Relaxed structures from a DFT study of the aqueous cleavage of the Si-O bond of SiF3-OSi(NH2)3 (a cluster model of silicon oxynitride) by F⁻; 3 further explicit waters

They can include metastable forms and fragments. Learned potentials proposed many of the starting structures.

The reactants' complex (4 F, 12 H, 3 N, 4 O and 2 Si atoms, charge -1, singlet), relaxed in B3LYP-D4 in a continuum of water:
25
pbc="F F F"
N -1.642 0.405 0.226
Si -0.926 -0.315 -1.134
N -0.327 -1.853 -0.634
N -1.971 -0.123 -2.468
O 0.462 0.448 -1.653
Si 1.76 1.316 -1.776
F 2.85 1.048 -0.656
F 1.485 2.879 -1.821
F 2.5 0.993 -3.15
F 1.342 0.441 2.787
O 1.9 -1.599 1.22
O 0.524 2.244 1.071
O -1.039 -0.546 3.068
H -1.543 0.01 1.167
H -2.48 0.974 0.131
H 0.888 1.596 1.732
H -0.999 -2.482 -0.194
H -1.605 -0.182 -3.416
H -2.92 -0.489 -2.424
H 1.714 -0.821 1.807
H 0.215 -2.38 -1.32
H -0.269 1.78 0.732
H -0.11 -0.18 2.996
H 1.118 -1.657 0.625
H -0.926 -1.507 3.084

The products' complex (4 F, 12 H, 3 N, 4 O and 2 Si atoms, charge -1, singlet), relaxed in B3LYP-D4 in a continuum of water:
25
pbc="F F F"
N -2.557 -0.052 2.336
Si -1.423 0.362 1.125
N 0.15 0.11 1.799
N -1.349 1.965 0.454
O -1.824 -0.631 -0.123
Si 2.397 -1.783 -0.839
F 2.414 -0.073 -0.645
F 1.853 -1.551 -2.38
F 2.468 -3.443 -1.138
F 4.022 -1.768 -0.618
O 1.344 -2.007 0.399
O -0.694 -0.185 -2.572
O 0.701 1.933 -1.494
H -3.531 -0.214 2.087
H -2.487 0.365 3.262
H 0.025 -0.829 -2.684
H 0.208 -0.3 2.73
H -2.152 2.255 -0.108
H -1.127 2.719 1.106
H 0.973 -1.2 0.85
H 0.834 0.861 1.713
H -0.215 0.645 -2.324
H 0.021 2.004 -0.771
H -1.414 -0.482 -1.012
H 1.361 1.299 -1.151

An intermediate (4 F, 12 H, 3 N, 4 O and 2 Si atoms, charge -1, singlet), relaxed in B3LYP-D4 in a continuum of water:
25
pbc="F F F"
N -2.656 -0.147 0.154
Si -1.222 0.1 -0.717
N -0.609 -1.636 -0.908
N -1.571 0.817 -2.203
O 0.014 0.808 0.025
Si 1.713 1.091 -0.424
F 1.622 -0.151 -1.649
F 3.36 1.352 -0.848
F 1.232 2.216 -1.632
F 1.794 2.375 0.709
O 2.201 -0.095 0.788
O 0.556 -1.977 1.68
O -0.439 0.749 2.748
H -2.678 -0.756 0.97
H -3.327 0.613 0.252
H -0.003 -1.446 2.272
H -1.27 -2.293 -1.334
H -0.851 1.326 -2.709
H -2.352 0.537 -2.791
H 3.145 -0.292 0.733
H 0.248 -1.603 -1.477
H -0.313 -2.002 0.025
H -0.22 0.818 1.787
H 1.224 -1.306 1.351
H 0.404 0.9 3.2

An intermediate (4 F, 12 H, 3 N, 4 O and 2 Si atoms, charge -1, singlet), relaxed in B3LYP-D4 in a continuum of water:
25
pbc="F F F"
N -1.003 1.846 -0.536
Si 0.369 0.797 -0.685
N 0.165 0.012 -2.179
N 1.968 1.455 -0.71
O 0.298 -0.089 0.694
Si 0.542 -1.525 1.432
F 1.469 -2.17 0.15
F 1.838 -1.717 2.413
F -0.362 -1.042 2.799
F -0.519 -2.754 1.219
O -3.021 -0.219 2.487
O -3.263 0.202 -0.267
O 3.67 -0.835 -0.968
H -1.142 2.52 -1.289
H -1.1 2.333 0.356
H 0.904 -0.568 -2.568
H -0.753 -0.311 -2.477
H 2.181 2.109 -1.464
H 2.316 1.844 0.168
H -2.095 -0.5 2.614
H -3.111 -0.098 1.514
H -2.469 0.783 -0.434
H -3.082 -0.612 -0.76
H 3.156 0.011 -0.929
H 3.042 -1.472 -0.581

An intermediate (4 F, 12 H, 3 N, 4 O and 2 Si atoms, charge -1, singlet), relaxed in B3LYP-D4 in a continuum of water:
25
pbc="F F F"
N -2.284 0.288 -0.049
Si -1.012 -0.172 -1.136
N -0.519 -1.754 -0.549
N -1.498 -0.124 -2.777
O 0.235 0.839 -0.983
Si 1.917 0.869 -0.591
F 2.288 -0.199 -1.861
F 3.549 0.841 -0.104
F 2.192 2.241 -1.536
F 1.581 1.816 0.808
O 1.711 -0.701 0.491
O 0.996 -0.424 3.068
O -0.798 1.398 2.115
H -2.936 -0.445 0.234
H -2.826 1.113 -0.309
H 0.609 -1.258 3.375
H -1.107 -2.193 0.161
H -0.794 -0.033 -3.506
H -2.282 -0.689 -3.1
H 1.535 -0.559 1.464
H -0.305 -2.452 -1.262
H 0.226 0.164 2.858
H -1.373 0.975 1.425
H 0.913 -1.244 0.158
H -0.017 1.7 1.606

An intermediate (4 F, 12 H, 3 N, 4 O and 2 Si atoms, charge -1, singlet), relaxed in B3LYP-D4 in a continuum of water:
25
pbc="F F F"
N -2.76 -0.085 0.097
Si -1.308 -0.044 -0.782
N -0.819 -1.697 -0.895
N -1.509 0.934 -2.16
O -0.042 0.737 0.043
Si 1.814 1.08 -0.523
F 1.598 -0.164 -1.649
F 3.367 1.462 -1.065
F 1.127 2.172 -1.63
F 1.823 2.296 0.662
O 2.36 -0.098 0.635
O 0.721 -2.075 1.518
O -0.302 0.223 2.628
H -2.904 -0.742 0.86
H -3.33 0.75 0.207
H 0.038 -0.69 2.453
H -1.534 -2.371 -1.167
H -0.703 1.461 -2.493
H -2.109 0.63 -2.923
H 2.699 0.322 1.437
H 0.03 -1.866 -1.435
H 0.082 -2.101 0.764
H -0.109 0.653 1.042
H 1.399 -1.429 1.188
H 0.371 0.641 3.187

A reactant or product on its own (3 F, 6 H, 3 N, 1 O and 2 Si atoms, singlet), relaxed in B3LYP-D4 in a continuum of water:
15
pbc="F F F"
N -1.439 -0.045 1.647
Si -0.482 -0.443 0.292
N -1.521 -1.065 -0.89
N 0.865 -1.498 0.346
O 0.237 1.044 -0.05
Si 1.352 1.809 -0.855
F 0.982 3.342 -1.035
F 1.585 1.226 -2.314
F 2.766 1.776 -0.133
H -2.011 -0.763 2.087
H -1.089 0.612 2.341
H -1.176 -1.535 -1.723
H -2.473 -0.728 -1.004
H 0.706 -2.501 0.424
H 1.698 -1.232 0.868
